Relaxed surfaces of BiRh2 (Fm-3m)

Miller indices refer to the conventional cell with roughly a = 6.1 Å. A slab's termination, or an adsorbate's site, needn't be the most stable one. Unless it was free, the lattice is the bulk crystal's, which may come from another functional.

A (211) slab (10 Bi and 20 Rh atoms), relaxed in r2SCAN with the first 9 atoms held:
30
Lattice="4.3528 0 0 0 10.6622 0 0 0 27.0256" pbc="T T F"
Rh 0 4.443 12.256
Bi 0 7.108 12.256
Rh 0 9.774 12.256
Rh 2.176 0.889 13.513
Bi 2.176 3.554 13.513
Rh 2.176 6.22 13.513
Bi 0 0 14.769
Rh 0 2.666 14.769
Rh 0 7.997 14.769
Bi 0 0.872 7.15
Bi 2.176 7.956 8.238
Rh 2.176 10.645 8.379
Bi 0 4.155 9.543
Rh 0 9.475 9.472
Rh 0 6.851 9.603
Rh 0 1.502 9.722
Rh 2.176 5.576 10.756
Rh 2.176 2.929 10.881
Rh 2.176 8.241 10.92
Bi 2.176 0.269 10.999
Bi 2.176 6.769 15.983
Rh 2.176 9.458 16.115
Rh 2.176 4.105 16.227
Rh 2.176 1.469 16.281
Rh 0 5.613 17.263
Rh 0 0.188 17.409
Bi 0 2.916 17.528
Rh 0 8.192 17.56
Rh 2.176 6.92 18.54
Bi 2.176 9.6 18.798

A (211) slab (10 Bi and 20 Rh atoms), relaxed in r2SCAN with the first 12 atoms held:
30
Lattice="4.3528 0 0 0 10.6622 0 0 0 25.769" pbc="T T F"
Bi 0 0 11
Rh 0 2.666 11
Rh 0 7.997 11
Rh 2.176 4.443 12.256
Bi 2.176 7.108 12.256
Rh 2.176 9.774 12.256
Rh 0 0.889 13.513
Bi 0 3.554 13.513
Rh 0 6.22 13.513
Bi 2.176 0 14.769
Rh 2.176 2.666 14.769
Rh 2.176 7.997 14.769
Bi 2.176 0.166 7.162
Rh 2.176 2.819 7.422
Rh 0 4.298 8.363
Bi 0 7.033 8.352
Rh 0 9.777 8.469
Rh 2.176 8.909 9.542
Rh 2.176 0.978 9.689
Rh 2.176 6.268 9.703
Bi 2.176 3.643 9.821
Bi 0 7.02 15.948
Rh 0 4.394 16.066
Rh 0 9.685 16.08
Rh 0 1.754 16.227
Rh 2.176 0.885 17.3
Bi 2.176 3.629 17.417
Rh 2.176 6.364 17.406
Rh 0 7.844 18.347
Bi 0 10.496 18.607
